Relaxed structures from a DFT study of an adlayer of acac on Al/Sc-terminated Al3Sc(111)

They can include metastable forms and reference structures, such as a clean host or a free molecule. Learned potentials proposed many of the starting structures, and made any amorphous part.

A slab (Al48C15H21O6Sc16), relaxed in rev-vdW-DF2 with the first 32 atoms held:
106
Lattice="11.5808 0 0 -5.7904 10.0292 0 0 0 27.5" pbc="T T F"
Sc 0 0 6
Al 2.895 0 6
Sc 5.79 0 6
Al 8.686 0 6
Al -1.448 2.507 6
Al 1.448 2.507 6
Al 4.343 2.507 6
Al 7.238 2.507 6
Sc -2.895 5.015 6
Al 0 5.015 6
Sc 2.895 5.015 6
Al 5.79 5.015 6
Al -4.343 7.522 6
Al -1.448 7.522 6
Al 1.448 7.522 6
Al 4.343 7.522 6
Al 1.448 0.836 8.364
Al 4.343 0.836 8.364
Al 7.238 0.836 8.364
Al 10.133 0.836 8.364
Sc 0 3.343 8.364
Al 2.895 3.343 8.364
Sc 5.79 3.343 8.364
Al 8.686 3.343 8.364
Al -1.448 5.85 8.364
Al 1.448 5.85 8.364
Al 4.343 5.85 8.364
Al 7.238 5.85 8.364
Sc -2.895 8.358 8.364
Al 0 8.358 8.364
Sc 2.895 8.358 8.364
Al 5.79 8.358 8.364
Al 5.794 1.613 10.713
Al -0.002 1.683 10.722
Sc 2.905 1.682 10.726
Al -1.459 4.199 10.717
Al 7.251 4.167 10.714
Al -2.912 6.704 10.743
Sc -0.003 6.739 10.748
Al 2.918 6.652 10.724
Al -4.331 9.187 10.711
Al -1.485 9.173 10.733
Al 4.362 9.226 10.719
Sc 8.712 1.715 10.827
Al 1.476 4.207 10.778
Sc 5.797 6.666 10.759
Al 1.49 9.186 10.77
Al 4.43 4.116 10.855
Al 7.044 2.46 13.048
Al -0.01 5.04 12.956
Al 4.332 7.663 12.979
Al -2.939 9.967 12.988
Sc 0.037 0.04 13.077
Al 1.441 2.568 13.054
Sc 8.695 4.97 13.116
Al 1.612 7.489 13.141
Sc -0.049 9.821 13.116
Al 8.68 0.032 13.193
Sc 2.975 4.989 13.165
Al 5.887 4.99 13.198
Al -4.326 7.509 13.267
Al -1.586 7.506 13.254
Al 4.437 2.291 13.39
Al -1.234 2.62 13.357
O 1.197 5.902 14.305
O 2.344 3.414 14.432
O 10.573 1.173 14.522
O 4.556 5.382 14.533
O 1.029 8.6 14.496
O 9.332 3.585 14.637
C -0.309 8.264 14.983
C 9.324 0.591 15.093
C 3.425 2.75 15.205
H 4.999 0.361 15.327
H 2.38 0.819 15.435
C 0.495 5.943 15.522
C 8.579 2.975 15.62
H 4.551 8.761 15.573
C 8.535 1.632 15.786
C 4.564 4.93 15.837
C -0.29 7.011 15.765
H 0.263 3.84 15.922
H 7.31 4.672 15.882
C -0.764 9.413 15.857
C 2.75 1.665 16.039
C 4.082 3.707 16.132
C 3.922 9.521 16.066
H -1.779 9.224 16.228
C 0.608 4.761 16.42
H 3.017 9.013 16.437
C 7.888 3.961 16.499
H 6.003 6.396 16.475
H 7.872 1.27 16.577
H 1.875 2.097 16.557
H 1.654 4.592 16.718
H -0.907 6.988 16.667
H -0.072 9.541 16.711
H 3.436 1.273 16.801
C 5.064 5.935 16.822
H 4.332 6.752 16.933
H 4.484 9.932 16.925
H 8.633 4.551 17.062
H 4.164 3.398 17.18
H 7.207 3.47 17.206
H -0.001 4.929 17.319
H 5.223 5.477 17.808

A slab (Al48C15H21O6Sc16), relaxed in rev-vdW-DF2 with the first 32 atoms held:
106
Lattice="11.5808 0 0 -5.7904 10.0292 0 0 0 27.5" pbc="T T F"
Sc 0 0 6
Al 2.895 0 6
Sc 5.79 0 6
Al 8.686 0 6
Al -1.448 2.507 6
Al 1.448 2.507 6
Al 4.343 2.507 6
Al 7.238 2.507 6
Sc -2.895 5.015 6
Al 0 5.015 6
Sc 2.895 5.015 6
Al 5.79 5.015 6
Al -4.343 7.522 6
Al -1.448 7.522 6
Al 1.448 7.522 6
Al 4.343 7.522 6
Al 1.448 0.836 8.364
Al 4.343 0.836 8.364
Al 7.238 0.836 8.364
Al 10.133 0.836 8.364
Sc 0 3.343 8.364
Al 2.895 3.343 8.364
Sc 5.79 3.343 8.364
Al 8.686 3.343 8.364
Al -1.448 5.85 8.364
Al 1.448 5.85 8.364
Al 4.343 5.85 8.364
Al 7.238 5.85 8.364
Sc -2.895 8.358 8.364
Al 0 8.358 8.364
Sc 2.895 8.358 8.364
Al 5.79 8.358 8.364
Al 0.005 1.635 10.724
Al 5.777 1.66 10.709
Sc 8.694 1.708 10.705
Al 1.492 4.194 10.711
Al 7.314 4.211 10.698
Al 2.88 6.652 10.682
Sc 5.757 6.652 10.69
Al -1.44 9.189 10.687
Al 1.483 9.187 10.734
Sc 2.886 1.645 10.842
Al 4.411 4.126 10.808
Al -2.892 6.681 10.79
Sc -0.021 6.702 10.806
Al -4.371 9.148 10.831
Al 4.328 9.215 10.769
Al -1.343 4.154 10.854
Al 7.113 2.554 12.917
Al 1.276 2.667 13.008
Al 4.219 7.621 12.956
Sc 5.743 0.005 13.062
Al 8.601 0.044 13.136
Al 10.139 2.431 13.122
Al 5.939 4.997 13.127
Al 7.13 7.442 13.114
Al 1.54 7.589 13.105
Al -2.955 9.87 13.126
Sc 3.063 4.999 13.158
Al -1.601 7.592 13.248
Al 4.203 2.441 13.305
Sc -2.807 5.02 13.254
Al 0.254 5.128 13.343
Sc 5.722 10.028 13.296
O 5.593 8.027 14.204
O 9.385 3.414 14.534
O 4.725 5.171 14.522
O 1.76 0.219 14.591
O 4.87 1.188 14.629
O -1.842 6.324 14.631
C 4.187 3.889 14.982
C -0.605 5.729 15.197
H 2.188 4.829 15.288
H 0.354 7.699 15.403
H 3.146 8.217 15.43
C 5.208 8.974 15.35
C 5.419 1.841 15.702
C 5.175 3.158 15.839
C -1.594 3.488 15.776
C 2.96 4.229 15.828
C -4.076 9.71 15.857
H 7.133 0.604 15.994
C 0.099 6.811 16.008
H 10.093 1.381 16.113
C -0.87 4.576 16.086
C 4.013 8.41 16.08
H 2.45 3.317 16.173
H -2.012 9.275 16.204
C -5.23 9.138 16.251
H 1.03 6.433 16.457
C 6.279 0.997 16.577
C 9.777 2.297 16.645
H 4.265 7.464 16.6
H 5.624 3.72 16.666
H 3.264 4.842 16.697
C -2.843 9.819 16.681
H 3.26 0.842 16.788
H -0.57 7.148 16.824
H 3.689 9.139 16.842
H 8.713 2.18 16.898
H 5.719 0.128 16.955
H -0.387 4.585 17.069
H 6.275 8.774 17.283
H 6.657 1.571 17.433
H -1.225 2.386 17.574
H -3.015 9.39 17.677

A slab (Al48C15H21O6Sc16), relaxed in rev-vdW-DF2 with the first 32 atoms held:
106
Lattice="11.5808 0 0 -5.7904 10.0292 0 0 0 27.5" pbc="T T F"
Sc 0 0 6
Al 2.895 0 6
Sc 5.79 0 6
Al 8.686 0 6
Al -1.448 2.507 6
Al 1.448 2.507 6
Al 4.343 2.507 6
Al 7.238 2.507 6
Sc -2.895 5.015 6
Al 0 5.015 6
Sc 2.895 5.015 6
Al 5.79 5.015 6
Al -4.343 7.522 6
Al -1.448 7.522 6
Al 1.448 7.522 6
Al 4.343 7.522 6
Al 1.448 0.836 8.364
Al 4.343 0.836 8.364
Al 7.238 0.836 8.364
Al 10.133 0.836 8.364
Sc 0 3.343 8.364
Al 2.895 3.343 8.364
Sc 5.79 3.343 8.364
Al 8.686 3.343 8.364
Al -1.448 5.85 8.364
Al 1.448 5.85 8.364
Al 4.343 5.85 8.364
Al 7.238 5.85 8.364
Sc -2.895 8.358 8.364
Al 0 8.358 8.364
Sc 2.895 8.358 8.364
Al 5.79 8.358 8.364
Sc 8.702 1.67 10.658
Al 1.398 4.166 10.741
Al 4.325 4.179 10.684
Al -2.91 6.636 10.73
Sc 0.02 6.718 10.736
Al 2.903 6.727 10.72
Al -4.348 9.213 10.717
Al 0.017 1.688 10.806
Sc 2.884 1.68 10.765
Al 5.774 1.659 10.823
Al -1.46 4.188 10.816
Sc 5.785 6.68 10.772
Al -1.511 9.178 10.809
Al 1.482 9.197 10.77
Al 4.329 9.191 10.767
Al 7.215 4.163 10.858
Sc 2.888 5.023 12.987
Al -1.509 7.372 13.022
Al -4.238 7.686 13.005
Al 7.259 2.434 13.069
Al 2.927 10.011 13.12
Sc 0.06 0.007 13.243
Al -1.412 2.489 13.151
Al 4.352 2.616 13.158
Al 0.054 4.957 13.152
Al 5.672 5.011 13.242
Al 1.537 7.531 13.182
Al 4.291 7.527 13.173
Sc 0.031 9.971 13.231
Al 1.437 2.534 13.253
Sc 8.633 4.962 13.475
O -1.458 8.637 14.422
O 4.251 1.168 14.515
Al -3.027 9.883 14.498
O 6.868 5.383 14.73
C -0.222 8.638 15.176
O -5.716 9.959 15.304
C 5.311 1.104 15.444
O -2.145 4.778 15.379
H -0.114 6.486 15.501
H 5.473 3.24 15.657
C 0.085 9.915 15.739
C 6.72 5.617 16.032
H 5.24 7.156 16.046
H 4.572 5.523 16.089
C -0.037 7.434 16.057
C 5.519 2.328 16.27
H 3.478 9.405 16.318
O -3.068 9.792 16.306
H 9.549 1.114 16.395
H 0.915 9.934 16.449
C 5.398 6.15 16.473
H 0.957 7.465 16.53
C 5.529 9.961 16.531
C -2.542 4.916 16.593
C 9.865 0.15 16.834
H 6.493 2.298 16.779
C 7.751 5.384 16.932
H -0.81 7.425 16.85
H 4.718 2.401 17.031
H -0.568 4.908 17.445
C -3.732 9.645 17.413
H 5.339 6.215 17.567
C -5.111 9.752 17.568
H -1.468 3.403 17.652
C -1.568 4.503 17.662
H 9.646 0.138 17.91
H 7.532 5.555 17.987
H -2.36 8.377 18.445
C -2.862 9.346 18.604
H -5.499 9.677 18.584
H 3.723 0.075 18.684
H -1.887 4.815 18.665
H -3.429 9.306 19.541

A slab (Al48C20H28O8Sc16), relaxed in rev-vdW-DF2 with the first 32 atoms held:
120
Lattice="11.5808 0 0 -5.7904 10.0292 0 0 0 27.5" pbc="T T F"
Sc 0 0 6
Al 2.895 0 6
Sc 5.79 0 6
Al 8.686 0 6
Al -1.448 2.507 6
Al 1.448 2.507 6
Al 4.343 2.507 6
Al 7.238 2.507 6
Sc -2.895 5.015 6
Al 0 5.015 6
Sc 2.895 5.015 6
Al 5.79 5.015 6
Al -4.343 7.522 6
Al -1.448 7.522 6
Al 1.448 7.522 6
Al 4.343 7.522 6
Al 1.448 0.836 8.364
Al 4.343 0.836 8.364
Al 7.238 0.836 8.364
Al 10.133 0.836 8.364
Sc 0 3.343 8.364
Al 2.895 3.343 8.364
Sc 5.79 3.343 8.364
Al 8.686 3.343 8.364
Al -1.448 5.85 8.364
Al 1.448 5.85 8.364
Al 4.343 5.85 8.364
Al 7.238 5.85 8.364
Sc -2.895 8.358 8.364
Al 0 8.358 8.364
Sc 2.895 8.358 8.364
Al 5.79 8.358 8.364
Sc 8.706 1.655 10.698
Al -1.505 4.202 10.749
Al 4.301 4.21 10.689
Al -2.91 6.652 10.734
Sc 5.808 6.676 10.704
Al -4.327 9.222 10.715
Al 1.455 9.229 10.745
Al 4.349 9.189 10.728
Al 0.01 1.68 10.765
Sc 2.876 1.701 10.804
Al 5.777 1.653 10.818
Al 1.403 4.175 10.767
Sc 0.039 6.737 10.751
Al 2.911 6.729 10.794
Al -1.496 9.191 10.807
Al 7.205 4.15 10.864
Al -0.151 4.949 12.957
Al -1.532 7.373 13.018
Al 4.412 7.56 13.022
Al -4.287 7.673 12.988
Al 7.242 2.418 13.099
Al -1.377 2.512 13.115
Al 4.418 2.577 13.077
Al 2.879 9.959 13.116
Sc 0.019 0.017 13.19
Sc 2.821 5.003 13.166
Al 5.677 5.009 13.177
Al 1.53 7.62 13.213
Al 1.434 2.442 13.325
Sc -0.008 9.971 13.33
Sc 8.61 4.918 13.513
O -1.629 8.762 14.317
O 4.105 1.272 14.53
Al -3.183 9.956 14.451
O 2.191 6.479 14.627
O 2.132 3.688 14.728
O 6.869 5.404 14.697
O 5.617 10.009 15.233
C -0.586 8.691 15.306
O -2.216 4.579 15.43
C 5.136 1.17 15.493
H 5.438 3.296 15.628
H -0.435 6.527 15.6
H 5.339 7.246 15.888
C -0.246 9.941 15.882
C 1.887 3.908 16.024
C 6.712 5.641 16
H 4.574 5.654 16.045
C 2.194 6.395 15.962
C -0.694 7.452 16.141
H 8.985 0.27 16.157
H 1.918 8.493 16.21
O -3.313 9.665 16.241
C 5.414 2.408 16.279
H 0.597 2.259 16.369
C 5.427 6.265 16.39
C 11.102 0.072 16.464
H 9.825 1.775 16.47
H -1.748 7.35 16.46
C -2.608 4.826 16.631
C 2.021 5.17 16.603
H 3.533 7.932 16.608
C 2.463 7.664 16.684
H 0.487 9.912 16.691
C 9.78 0.714 16.779
H 2.277 1.95 16.81
H 6.383 2.338 16.795
C 1.49 2.721 16.822
C 7.704 5.364 16.927
H 4.621 2.577 17.034
H -0.077 7.522 17.044
C -4.014 9.445 17.323
H -0.629 4.842 17.448
H 5.355 6.41 17.476
C -5.375 9.678 17.483
C -1.64 4.521 17.741
H 1.963 5.206 17.693
H 9.515 0.654 17.844
H 2.204 7.598 17.752
H 1.26 2.984 17.862
H -1.591 3.433 17.919
H 7.473 5.584 17.97
H -2.798 7.962 18.278
C -3.195 8.968 18.492
H 5.808 9.595 18.496
H -2.325 9.63 18.633
H -1.928 5.008 18.683
H -3.779 8.926 19.419

A slab (Al48C20H28O8Sc16), relaxed in rev-vdW-DF2 with the first 32 atoms held:
120
Lattice="11.5808 0 0 -5.7904 10.0292 0 0 0 27.5" pbc="T T F"
Sc 0 0 6
Al 2.895 0 6
Sc 5.79 0 6
Al 8.686 0 6
Al -1.448 2.507 6
Al 1.448 2.507 6
Al 4.343 2.507 6
Al 7.238 2.507 6
Sc -2.895 5.015 6
Al 0 5.015 6
Sc 2.895 5.015 6
Al 5.79 5.015 6
Al -4.343 7.522 6
Al -1.448 7.522 6
Al 1.448 7.522 6
Al 4.343 7.522 6
Al 1.448 0.836 8.364
Al 4.343 0.836 8.364
Al 7.238 0.836 8.364
Al 10.133 0.836 8.364
Sc 0 3.343 8.364
Al 2.895 3.343 8.364
Sc 5.79 3.343 8.364
Al 8.686 3.343 8.364
Al -1.448 5.85 8.364
Al 1.448 5.85 8.364
Al 4.343 5.85 8.364
Al 7.238 5.85 8.364
Sc -2.895 8.358 8.364
Al 0 8.358 8.364
Sc 2.895 8.358 8.364
Al 5.79 8.358 8.364
Al 5.789 1.594 10.717
Al -0.039 1.659 10.733
Al -1.523 4.223 10.709
Al 4.303 4.162 10.731
Al 2.894 6.608 10.717
Al -2.934 6.674 10.733
Al -4.419 9.238 10.71
Al 1.408 9.177 10.73
Sc 8.658 1.636 10.76
Sc 2.849 1.668 10.76
Al 1.399 4.147 10.793
Al 7.183 4.16 10.788
Sc -0.046 6.682 10.76
Sc 5.763 6.651 10.76
Al -1.496 9.161 10.793
Al 4.288 9.175 10.788
Al 4.471 2.451 12.897
Al -1.446 2.674 12.903
Al 1.575 7.466 12.897
Al -4.341 7.687 12.903
Al 7.232 2.523 13.139
Al 4.337 7.536 13.142
Sc 11.442 0.075 13.159
Sc 2.877 4.88 13.165
Al -0.015 5.011 13.156
Sc 8.548 5.089 13.159
Sc -0.017 9.895 13.166
Al -2.91 10.024 13.154
Al 1.306 2.521 13.311
Al 5.718 4.886 13.322
Al -1.589 7.534 13.31
Al 2.822 9.899 13.326
O 7.26 0.449 14.487
O 1.14 1.048 14.464
O 4.365 5.466 14.484
O -1.746 6.057 14.462
O 9.915 0.144 14.682
O 2.177 3.512 14.678
O 7.021 5.161 14.679
O -0.724 8.529 14.678
C 2.388 0.537 15.104
C 7.433 1.803 15.085
C -0.498 5.555 15.109
C 4.538 6.817 15.088
H 5.298 1.974 15.479
H -1.392 3.605 15.488
H 2.401 6.986 15.478
H -4.318 8.628 15.487
C 9.729 0.969 15.778
C 2.783 2.949 15.788
C 6.833 5.981 15.779
C -0.121 7.971 15.792
C 2.951 1.617 15.925
C 8.655 1.779 15.903
C 0.055 6.64 15.931
C 5.758 6.788 15.908
C 6.258 2.184 15.967
C -0.762 4.349 15.991
C 3.36 7.194 15.97
C -3.673 9.361 15.986
H 6.292 3.267 16.161
H 0.198 3.859 16.218
H 3.394 8.276 16.169
H -2.718 8.857 16.202
H 0.155 1.275 16.503
H 4.046 4.531 16.527
H -2.739 6.287 16.502
H 1.138 9.553 16.536
C 10.772 0.871 16.842
H 3.467 1.296 16.834
H 8.636 2.404 16.799
C 7.879 5.88 16.841
H 0.567 6.323 16.843
H 5.737 7.408 16.808
H 6.274 1.664 16.941
C 3.202 3.909 16.854
H -1.238 4.62 16.95
H 3.373 6.669 16.941
C 0.288 8.935 16.857
H -4.137 9.636 16.949
H 2.37 4.588 17.102
H 8.044 4.824 17.11
H -0.544 9.617 17.093
H 5.144 9.846 17.117
H 10.452 1.418 17.739
H 7.56 6.422 17.741
H 3.489 3.365 17.763
H 0.564 8.395 17.772

A slab (Al48C20H28O8Sc16), relaxed in rev-vdW-DF2 with the first 32 atoms held:
120
Lattice="11.5808 0 0 -5.7904 10.0292 0 0 0 27.5" pbc="T T F"
Sc 0 0 6
Al 2.895 0 6
Sc 5.79 0 6
Al 8.686 0 6
Al -1.448 2.507 6
Al 1.448 2.507 6
Al 4.343 2.507 6
Al 7.238 2.507 6
Sc -2.895 5.015 6
Al 0 5.015 6
Sc 2.895 5.015 6
Al 5.79 5.015 6
Al -4.343 7.522 6
Al -1.448 7.522 6
Al 1.448 7.522 6
Al 4.343 7.522 6
Al 1.448 0.836 8.364
Al 4.343 0.836 8.364
Al 7.238 0.836 8.364
Al 10.133 0.836 8.364
Sc 0 3.343 8.364
Al 2.895 3.343 8.364
Sc 5.79 3.343 8.364
Al 8.686 3.343 8.364
Al -1.448 5.85 8.364
Al 1.448 5.85 8.364
Al 4.343 5.85 8.364
Al 7.238 5.85 8.364
Sc -2.895 8.358 8.364
Al 0 8.358 8.364
Sc 2.895 8.358 8.364
Al 5.79 8.358 8.364
Sc 2.878 1.689 10.737
Sc 8.696 1.67 10.679
Al 4.304 4.224 10.699
Sc 5.819 6.698 10.706
Al -4.315 9.216 10.73
Al 4.359 9.206 10.723
Al 1.46 9.251 10.743
Al 0.01 1.698 10.762
Al 5.779 1.691 10.823
Al -1.472 4.213 10.789
Al 1.425 4.192 10.767
Al 7.238 4.168 10.802
Al -2.915 6.668 10.819
Sc 0.046 6.739 10.773
Al 2.911 6.738 10.837
Al -1.472 9.212 10.796
Al 4.341 2.563 13.027
Al 5.683 4.901 12.991
Al -1.469 7.453 13.023
Al 4.428 7.609 13.013
Al -1.433 2.507 13.088
Al 1.381 2.476 13.12
Al 7.228 2.527 13.108
Al -0.093 4.904 13.061
Al 2.895 10.018 13.103
Sc 0.025 0.032 13.184
Al -4.376 7.612 13.226
Al 1.54 7.678 13.218
Sc 5.8 -0.001 13.321
Sc 2.816 5.026 13.333
Sc 8.659 5.003 13.559
O -1.639 8.809 14.358
Al 2.617 0.02 14.459
O 4.123 1.342 14.501
O 7.411 6.318 14.739
O 2.278 6.659 14.69
O 2.677 3.994 15.134
O -0.097 0.205 15.243
C -0.568 8.783 15.32
C 5.214 1.272 15.408
O -2.223 4.574 15.503
H 5.465 3.418 15.555
H -0.407 6.628 15.625
C 5.591 0.012 15.842
H 5.732 7.961 15.853
C 7.116 6.351 16.036
C 2.419 6.758 16.013
H 2.074 8.864 15.978
H 9.081 0.726 16.095
H 5.005 6.358 16.063
C 5.554 2.513 16.177
C -0.595 7.561 16.182
H 9.975 2.226 16.252
O -3.276 9.855 16.264
C 11.188 0.491 16.447
C 2.406 4.301 16.361
C 5.839 7.008 16.395
H 3.714 8.402 16.401
H 6.591 2.458 16.542
C 2.656 8.126 16.547
H -1.602 7.48 16.631
H 0.551 10.024 16.634
C 9.889 1.206 16.672
C -2.506 4.983 16.69
C 2.4 5.632 16.822
H 4.885 2.641 17.047
H 1.063 2.786 17
C 7.932 5.753 16.983
H 0.133 7.634 16.998
H 2.756 2.33 17.143
C 2.061 3.171 17.276
H -0.514 4.797 17.442
C -3.962 9.857 17.375
C 0.493 0.187 17.514
H 5.747 7.173 17.477
H 2.433 8.194 17.622
H 9.615 1.267 17.735
C -1.544 4.627 17.793
H 2.387 5.798 17.901
H 7.675 5.917 18.031
H -1.62 3.562 18.061
H 2.032 3.475 18.331
H 0.107 0.279 18.53
H -2.804 8.424 18.459
H 3.539 0.064 18.65
C -3.154 9.463 18.581
H -1.723 5.225 18.697
H -3.727 9.541 19.513

A slab (Al48C20H28O8Sc16), relaxed in rev-vdW-DF2 with the first 32 atoms held:
120
Lattice="11.5808 0 0 -5.7904 10.0292 0 0 0 27.5" pbc="T T F"
Sc 0 0 6
Al 2.895 0 6
Sc 5.79 0 6
Al 8.686 0 6
Al -1.448 2.507 6
Al 1.448 2.507 6
Al 4.343 2.507 6
Al 7.238 2.507 6
Sc -2.895 5.015 6
Al 0 5.015 6
Sc 2.895 5.015 6
Al 5.79 5.015 6
Al -4.343 7.522 6
Al -1.448 7.522 6
Al 1.448 7.522 6
Al 4.343 7.522 6
Al 1.448 0.836 8.364
Al 4.343 0.836 8.364
Al 7.238 0.836 8.364
Al 10.133 0.836 8.364
Sc 0 3.343 8.364
Al 2.895 3.343 8.364
Sc 5.79 3.343 8.364
Al 8.686 3.343 8.364
Al -1.448 5.85 8.364
Al 1.448 5.85 8.364
Al 4.343 5.85 8.364
Al 7.238 5.85 8.364
Sc -2.895 8.358 8.364
Al 0 8.358 8.364
Sc 2.895 8.358 8.364
Al 5.79 8.358 8.364
Sc 8.724 1.662 10.699
Al 4.288 4.207 10.69
Al -2.92 6.634 10.729
Sc -0.005 6.722 10.697
Sc 5.79 6.661 10.738
Al -4.334 9.205 10.715
Al 1.438 9.229 10.716
Al 4.331 9.17 10.737
Al 5.797 1.645 10.817
Al 0.017 1.655 10.753
Sc 2.888 1.689 10.789
Al -1.492 4.205 10.768
Al 1.39 4.176 10.848
Al 2.887 6.702 10.765
Al -1.508 9.19 10.8
Al 7.205 4.144 10.876
Al -1.542 7.391 12.979
Al 1.466 7.593 13.02
Al -4.295 7.651 12.999
Al 7.288 2.393 13.122
Al -1.323 2.552 13.107
Al 4.458 2.565 13.07
Al -0.035 5.062 13.121
Al 4.337 7.546 13.069
Al 2.859 9.941 13.105
Sc 2.885 5.032 13.228
Al 5.717 4.995 13.224
Sc 5.79 10.02 13.185
Al 1.444 2.375 13.263
Sc -0.026 9.989 13.314
Sc 8.655 4.926 13.497
O 1.301 6.138 14.242
O -1.613 8.736 14.327
Al -3.172 9.916 14.432
O 4.117 1.248 14.501
O 2.132 3.467 14.603
O 6.914 5.336 14.737
O 5.598 10.005 15.228
C 2.368 6.083 15.316
C -0.555 8.697 15.302
O -2.114 4.61 15.398
C 5.154 1.173 15.464
H 1.98 8.218 15.479
H 5.353 3.307 15.625
H -0.415 6.544 15.614
H 3.65 7.794 15.82
C 1.886 3.761 15.911
C 2.615 7.444 15.936
C -0.206 9.949 15.852
H 4.633 5.597 15.989
C 6.774 5.512 16.051
H 8.957 0.031 16.238
H 5.458 7.147 16.227
C -0.596 7.475 16.163
O -3.309 9.627 16.224
C 5.389 2.411 16.262
C 2.067 5.045 16.288
H 0.471 2.256 16.436
H 9.691 1.604 16.5
C 5.482 6.077 16.503
C 5.3 10.025 16.463
C -2.496 4.787 16.612
H -1.603 7.405 16.612
H 0.551 9.922 16.641
C 9.738 0.547 16.821
H 2.156 1.819 16.756
H 6.371 2.378 16.758
C 1.439 2.651 16.784
C 7.796 5.244 16.948
H 4.604 2.532 17.033
H 2.391 7.436 17.022
H 0.138 7.548 16.977
C -4.009 9.371 17.297
H -0.504 4.828 17.397
H 1.995 5.303 17.352
C -5.374 9.582 17.46
H 5.359 6.002 17.592
C -1.502 4.474 17.695
H 1.322 2.993 17.822
H -1.426 3.382 17.832
H 9.519 0.478 17.895
H 7.571 5.406 18.003
H -2.837 7.85 18.249
C -3.194 8.872 18.459
H 5.811 9.455 18.468
H -2.3 9.503 18.587
H -1.789 4.919 18.658
H -3.771 8.854 19.392

A slab (Al48C25H35O10Sc16), relaxed in rev-vdW-DF2 with the first 32 atoms held:
134
Lattice="11.5808 0 0 -5.7904 10.0292 0 0 0 27.5" pbc="T T F"
Sc 0 0 6
Al 2.895 0 6
Sc 5.79 0 6
Al 8.686 0 6
Al -1.448 2.507 6
Al 1.448 2.507 6
Al 4.343 2.507 6
Al 7.238 2.507 6
Sc -2.895 5.015 6
Al 0 5.015 6
Sc 2.895 5.015 6
Al 5.79 5.015 6
Al -4.343 7.522 6
Al -1.448 7.522 6
Al 1.448 7.522 6
Al 4.343 7.522 6
Al 1.448 0.836 8.364
Al 4.343 0.836 8.364
Al 7.238 0.836 8.364
Al 10.133 0.836 8.364
Sc 0 3.343 8.364
Al 2.895 3.343 8.364
Sc 5.79 3.343 8.364
Al 8.686 3.343 8.364
Al -1.448 5.85 8.364
Al 1.448 5.85 8.364
Al 4.343 5.85 8.364
Al 7.238 5.85 8.364
Sc -2.895 8.358 8.364
Al 0 8.358 8.364
Sc 2.895 8.358 8.364
Al 5.79 8.358 8.364
Al 0.017 1.641 10.729
Sc 2.872 1.623 10.696
Al 5.786 1.663 10.702
Sc 8.677 1.696 10.739
Al 4.358 4.14 10.745
Al 1.465 4.188 10.684
Al 7.274 4.197 10.677
Al 2.883 6.684 10.668
Al -1.45 9.149 10.686
Al -1.426 4.167 10.826
Sc 5.786 6.65 10.772
Al -2.92 6.673 10.806
Al 1.528 9.158 10.802
Al 4.383 9.247 10.757
Sc -0.059 6.646 10.925
Al -4.355 9.16 10.899
Al 4.485 7.747 12.934
Al -1.345 2.484 12.986
Al 4.3 2.462 12.969
Al 7.033 2.533 13.038
Al 1.452 2.751 12.98
Al 5.812 4.922 13.047
Sc -0.025 10 13.036
Sc 2.942 5.135 13.105
Al 1.257 7.59 13.074
Al -2.805 10.023 13.145
Al 8.844 0.095 13.329
Sc 8.601 4.981 13.306
Al 7.166 7.463 13.514
Sc 0.145 0.167 13.604
Al 0.075 5.105 13.648
Al -1.718 7.601 13.58
O 2.94 7.322 13.887
O 7.398 1.01 14.131
O -1.335 3.87 14.43
O 4.684 5.093 14.515
O 1.995 0.501 14.71
C 2.658 8.633 14.757
C 1.172 8.8 14.818
C 6.558 0.194 15.053
O 7.774 5.063 15.221
O 6.617 7.603 15.305
O 0.538 5.654 15.396
O -1.651 7.724 15.445
H 9.38 1.548 15.547
H 0.664 8.141 15.539
O 11.082 0.354 15.634
H 8.148 2.805 15.583
H 4.16 2.011 15.656
H 2.793 3.719 15.674
C -1.447 3.514 15.757
C 4.726 4.647 15.776
H 4.302 0.303 15.878
C 2.301 0.964 15.917
H 4.386 8.163 15.897
C 9.109 2.507 16.02
C 3.317 8.312 16.047
C 3.725 1.171 16.225
C 3.373 4.407 16.326
H 2.825 5.358 16.311
C 6.63 0.749 16.446
C 7.212 4.871 16.367
H 6.327 1.807 16.475
H 2.88 7.394 16.477
C 5.853 4.51 16.558
C 0.267 5.12 16.563
C 6.934 7.68 16.565
C -2.076 7.94 16.644
C -0.003 0.778 16.74
C -0.65 4.079 16.718
H 3.17 9.127 16.767
H 7.646 0.675 16.872
C 1.336 1.173 16.875
H 5.975 0.19 17.118
H 8.981 2.342 17.092
C -3.39 7.962 17.113
H 3.876 1.351 17.298
H 3.395 4.009 17.348
H 5.125 6.728 17.272
H -0.027 8.097 17.35
H -2.593 5.422 17.468
H 5.62 4.219 17.586
C 8.024 4.941 17.644
H 1.506 6.543 17.641
C 5.835 7.496 17.591
H -0.817 3.732 17.738
C -1.047 8.159 17.735
C 0.937 5.623 17.814
H 5.27 8.419 17.751
H 9.74 0.438 17.884
H 1.671 1.531 17.85
C 10.767 0.786 18.024
H 8.2 3.929 18.045
H 1.621 4.867 18.233
H -3.429 8.102 18.196
H -1.195 9.143 18.207
H 7.479 5.493 18.424
H -0.839 1.799 18.452
H -1.176 7.411 18.532
H 0.184 5.819 18.592
H 6.264 7.204 18.56
H 11.256 0.15 18.778
